Relaxed structures from a DFT study of N on O's site next to interstitial Ga in Ga2O3 (C2/m); at a 3-fold site of O and a 4-fold site of Ga

They can include metastable forms, forms that only their symmetry keeps from distorting, and reference structures, such as a clean host or a free molecule. Many lattices were held, and may come from another functional. Learned potentials proposed many of the starting structures, and made any amorphous part.

A supercell with the defect (33 Ga, 1 N and 47 O atoms, charge +2), relaxed in r2SCAN:
81
Lattice="-7.5171 -1.5199 5.6388 -6.1283 7.5996 -0.0022 -4.7395 -7.5996 -5.6432" pbc="T T T"
O -8.807 -2.977 -5.248
Ga -6.968 -6.079 -4.609
Ga -6.942 -2.991 -4.563
O -5.082 -6.093 -4.302
O -11.193 -1.576 -4.28
Ga -10.258 -0.039 -4.098
Ga -10.165 -3.072 -3.972
O -7.333 -7.623 -3.488
O -7.331 -4.541 -3.475
O -7.294 -1.485 -3.409
O -9.708 0.07 -2.293
O -9.652 -6.067 -2.208
O -9.659 -3.047 -2.212
O -3.511 -1.573 -2.194
Ga -8.455 1.483 -2.211
O -9.732 2.91 -2.244
Ga -5.802 1.529 -2.102
Ga -6.928 -4.525 -1.701
Ga -12.951 -3.046 -1.662
Ga -6.792 -1.52 -1.65
Ga -13.038 -0.049 -1.722
O -11.962 -4.568 -1.376
O -5.824 -3.075 -1.4
O -11.943 -1.508 -1.418
O -12.099 1.516 -1.438
O -5.749 3.133 -1.251
O -5.748 -0.071 -1.238
Ga -10.054 -7.583 -1.065
Ga -10.066 -4.566 -1.051
Ga -10.04 -1.555 -1.082
Ga -3.936 -3.043 -1.025
Ga -3.848 -0.104 -0.958
Ga -10.43 1.574 -0.706
O -8.17 -1.489 -0.384
O -14.299 -0.004 -0.375
O -2.017 -0.003 -0.381
O -8.304 1.527 -0.364
O -8.189 4.502 -0.367
O -8.182 -4.546 -0.336
O -14.273 -3.014 -0.339
O -10.22 -3.038 0.338
O -16.363 -1.502 0.342
O -10.237 -0.042 0.281
O -4.074 1.525 0.346
O -10.235 -6.085 0.355
O -4.078 -1.57 0.379
O -10.302 3.102 0.393
Ga -14.442 -1.527 1.006
Ga -8.279 0.005 0.996
Ga -14.441 1.547 0.998
Ga -8.32 3.026 1.044
Ga -8.36 -3.025 1.061
Ga -8.344 6.028 1.067
O -12.472 1.521 1.34
O -12.565 -4.535 1.393
O -6.459 -2.997 1.386
O -12.514 -1.538 1.397
O -6.417 0.01 1.402
O -6.431 3.018 1.403
Ga -11.642 -6.078 1.566
Ga -11.489 -0.036 1.58
Ga -11.514 -3.054 1.677
Ga -5.423 -1.505 1.681
Ga -5.402 1.519 1.66
Ga -11.61 3.1 1.752
O -8.668 -4.562 2.215
O -8.768 -1.477 2.178
N -14.635 0.015 2.222
O -8.757 1.493 2.168
O -8.704 4.524 2.212
O -11.351 0.003 3.432
O -11.044 6.097 3.435
O -11.028 3.088 3.471
Ga -8.207 -1.508 3.933
Ga -8.215 1.522 3.93
Ga -14.343 3.05 3.994
O -7.217 0.009 4.239
O -13.347 4.579 4.257
Ga -11.436 4.608 4.603
Ga -11.373 1.64 4.703
O -9.532 1.52 5.264

A supercell with the defect (33 Ga, 1 N and 47 O atoms, charge +2), relaxed in HSE06:
81
Lattice="-7.5171 -1.5199 5.6388 -6.1283 7.5996 -0.0022 -4.7395 -7.5996 -5.6432" pbc="T T T"
O -8.803 -2.981 -5.237
Ga -6.967 -6.078 -4.607
Ga -6.94 -2.99 -4.557
O -5.078 -6.094 -4.313
O -11.189 -1.573 -4.288
Ga -10.262 -0.038 -4.103
Ga -10.17 -3.067 -3.975
O -7.305 -7.62 -3.479
O -7.301 -4.542 -3.467
O -7.272 -1.488 -3.406
O -9.708 0.066 -2.306
O -9.735 2.907 -2.253
O -9.681 -6.066 -2.214
O -9.685 -3.045 -2.213
O -3.53 -1.576 -2.198
Ga -8.47 1.481 -2.221
Ga -5.809 1.53 -2.088
Ga -6.914 -4.529 -1.693
Ga -12.945 -3.043 -1.656
Ga -13.026 -0.042 -1.714
Ga -6.789 -1.519 -1.647
O -11.967 -4.566 -1.373
O -5.825 -3.072 -1.394
O -11.945 -1.505 -1.415
O -12.086 1.517 -1.423
O -5.747 3.133 -1.255
O -5.743 -0.074 -1.246
Ga -10.058 -7.581 -1.071
Ga -10.067 -4.567 -1.055
Ga -10.04 -1.554 -1.083
Ga -3.936 -3.041 -1.026
Ga -3.848 -0.107 -0.961
Ga -10.426 1.577 -0.678
O -8.173 -1.484 -0.393
O -14.302 -0.003 -0.385
O -2.024 -0.001 -0.393
O -8.327 1.526 -0.375
O -8.192 4.498 -0.374
O -8.184 -4.55 -0.346
O -14.277 -3.011 -0.347
O -10.216 -3.039 0.35
O -16.364 -1.504 0.346
O -10.244 -0.041 0.295
O -10.236 -6.086 0.361
O -4.073 -1.567 0.389
O -4.071 1.527 0.356
O -10.304 3.104 0.405
Ga -14.444 -1.527 1.01
Ga -8.276 0.003 1.001
Ga -14.446 1.543 1.004
Ga -8.312 3.031 1.047
Ga -8.359 -3.029 1.066
Ga -8.343 6.031 1.077
O -12.472 1.522 1.337
O -12.56 -4.539 1.387
O -6.456 -2.997 1.381
O -12.513 -1.544 1.388
O -6.411 0.012 1.387
O -6.423 3.022 1.391
Ga -11.648 -6.081 1.562
Ga -11.509 -0.039 1.577
Ga -11.521 -3.057 1.674
Ga -5.431 -1.504 1.674
Ga -5.41 1.521 1.654
Ga -11.622 3.099 1.753
O -8.644 -4.563 2.218
O -8.74 -1.48 2.18
N -14.633 0.012 2.232
O -8.726 1.498 2.167
O -8.679 4.527 2.217
O -11.369 0.002 3.425
O -11.073 6.099 3.429
O -11.054 3.092 3.469
Ga -8.203 -1.509 3.937
Ga -8.21 1.524 3.932
Ga -14.339 3.048 3.998
O -7.223 0.01 4.24
O -13.355 4.578 4.261
Ga -11.439 4.612 4.599
Ga -11.374 1.646 4.705
O -9.537 1.52 5.252

A supercell with the defect (33 Ga, 1 N and 47 O atoms, charge +2), relaxed in PBEsol:
81
Lattice="-7.5171 -1.5199 5.6388 -6.1283 7.5996 -0.0022 -4.7395 -7.5996 -5.6432" pbc="T T T"
O -8.807 -2.975 -5.247
Ga -6.969 -6.078 -4.606
Ga -6.941 -2.99 -4.56
O -5.082 -6.093 -4.306
O -11.191 -1.574 -4.279
Ga -10.258 -0.037 -4.1
Ga -10.165 -3.07 -3.971
O -7.34 -7.623 -3.488
O -7.337 -4.54 -3.475
O -7.301 -1.484 -3.409
O -9.708 0.069 -2.296
O -9.645 -6.066 -2.21
O -9.652 -3.047 -2.212
O -3.501 -1.575 -2.195
Ga -8.456 1.484 -2.209
O -9.731 2.912 -2.246
Ga -5.801 1.529 -2.105
Ga -6.928 -4.523 -1.702
Ga -12.949 -3.045 -1.663
Ga -6.79 -1.516 -1.653
Ga -13.037 -0.048 -1.724
O -11.964 -4.568 -1.375
O -5.826 -3.072 -1.401
O -11.944 -1.507 -1.418
O -12.099 1.517 -1.446
O -5.75 -0.067 -1.231
O -5.751 3.128 -1.246
Ga -10.056 -7.583 -1.071
Ga -10.067 -4.567 -1.055
Ga -10.039 -1.555 -1.086
Ga -3.936 -3.044 -1.029
Ga -3.848 -0.106 -0.96
Ga -10.439 1.575 -0.697
O -8.168 -1.488 -0.384
O -14.298 -0.004 -0.377
O -2.017 -0.004 -0.381
O -8.303 1.527 -0.361
O -8.187 4.501 -0.366
O -8.182 -4.546 -0.336
O -14.273 -3.013 -0.339
O -10.22 -3.039 0.338
O -16.364 -1.501 0.339
O -10.237 -0.044 0.28
O -4.074 1.526 0.346
O -10.236 -6.087 0.352
O -4.078 -1.572 0.379
O -10.303 3.104 0.396
Ga -14.443 -1.526 1.008
Ga -8.274 0.004 0.999
Ga -14.442 1.545 1
Ga -8.317 3.027 1.047
Ga -8.36 -3.025 1.065
Ga -8.343 6.028 1.07
O -12.47 1.52 1.335
O -12.562 -4.536 1.394
O -6.458 -2.997 1.387
O -12.515 -1.54 1.402
O -6.413 0.01 1.405
O -6.428 3.02 1.406
Ga -11.643 -6.08 1.563
Ga -11.49 -0.039 1.579
Ga -11.513 -3.055 1.679
Ga -5.423 -1.506 1.681
Ga -5.402 1.52 1.66
Ga -11.615 3.099 1.757
O -8.671 -4.564 2.214
O -8.775 -1.477 2.178
N -14.635 0.014 2.22
O -8.761 1.493 2.167
O -8.708 4.525 2.212
O -11.348 0.003 3.432
O -11.037 6.097 3.434
O -11.021 3.09 3.47
Ga -8.207 -1.511 3.931
Ga -8.213 1.522 3.928
Ga -14.342 3.046 3.991
O -7.22 0.008 4.236
O -13.35 4.576 4.255
Ga -11.438 4.609 4.599
Ga -11.372 1.642 4.703
O -9.531 1.521 5.264

A supercell with the defect (33 Ga, 1 N and 47 O atoms, charge +2), relaxed in RPBE:
81
Lattice="-7.5171 -1.5199 5.6388 -6.1283 7.5996 -0.0022 -4.7395 -7.5996 -5.6432" pbc="T T T"
O -8.818 -2.964 -5.259
Ga -6.978 -6.079 -4.601
Ga -6.949 -2.985 -4.555
O -5.092 -6.094 -4.295
O -11.198 -1.582 -4.268
Ga -10.26 -0.04 -4.104
Ga -10.159 -3.078 -3.969
O -7.394 -7.63 -3.494
O -7.395 -4.535 -3.48
O -7.346 -1.474 -3.401
O -9.703 0.069 -2.297
O -9.591 -6.067 -2.21
O -9.601 -3.051 -2.219
O -3.459 -1.574 -2.199
Ga -8.439 1.481 -2.198
O -9.722 2.914 -2.246
Ga -5.787 1.531 -2.112
Ga -6.952 -4.515 -1.713
Ga -12.955 -3.051 -1.671
Ga -6.791 -1.512 -1.656
Ga -13.056 -0.059 -1.737
O -12.118 1.518 -1.486
O -11.959 -4.574 -1.384
O -5.826 -3.075 -1.413
O -11.943 -1.511 -1.432
O -5.752 -0.061 -1.217
O -5.75 3.131 -1.238
Ga -10.048 -7.582 -1.072
Ga -10.061 -4.57 -1.058
Ga -10.033 -1.559 -1.101
Ga -3.932 -3.045 -1.041
Ga -3.839 -0.106 -0.965
Ga -10.463 1.577 -0.728
O -8.159 -1.493 -0.375
O -14.287 -0.005 -0.365
O -2.004 -0.007 -0.371
O -8.244 1.528 -0.354
O -8.18 4.499 -0.361
O -8.172 -4.541 -0.32
O -14.259 -3.013 -0.327
O -10.241 -6.089 0.348
O -10.233 -3.04 0.322
O -16.369 -1.495 0.335
O -10.234 -0.038 0.252
O -4.084 1.526 0.334
O -4.091 -1.579 0.367
O -10.308 3.099 0.38
Ga -14.44 -1.522 1.012
Ga -8.275 0.007 0.993
Ga -14.437 1.546 1.004
Ga -8.325 3.017 1.045
Ga -8.37 -3.022 1.071
Ga -8.351 6.021 1.068
O -12.46 1.519 1.335
O -12.57 -4.532 1.412
O -6.466 -2.997 1.403
O -12.507 -1.533 1.42
O -6.421 0.007 1.438
O -6.438 3.013 1.434
Ga -11.644 -6.079 1.561
Ga -11.453 -0.037 1.584
Ga -11.504 -3.054 1.681
Ga -5.413 -1.508 1.689
Ga -5.392 1.517 1.667
Ga -11.602 3.1 1.761
O -8.723 -4.566 2.22
O -8.836 -1.47 2.179
N -14.632 0.019 2.22
O -8.823 1.484 2.17
O -8.754 4.516 2.213
O -11.305 0.008 3.435
O -10.983 6.096 3.433
O -10.972 3.089 3.465
Ga -8.215 -1.51 3.919
Ga -8.223 1.519 3.917
Ga -14.346 3.047 3.987
O -7.214 0.007 4.227
O -13.342 4.579 4.239
Ga -11.429 4.611 4.595
Ga -11.361 1.644 4.697
O -9.517 1.523 5.277
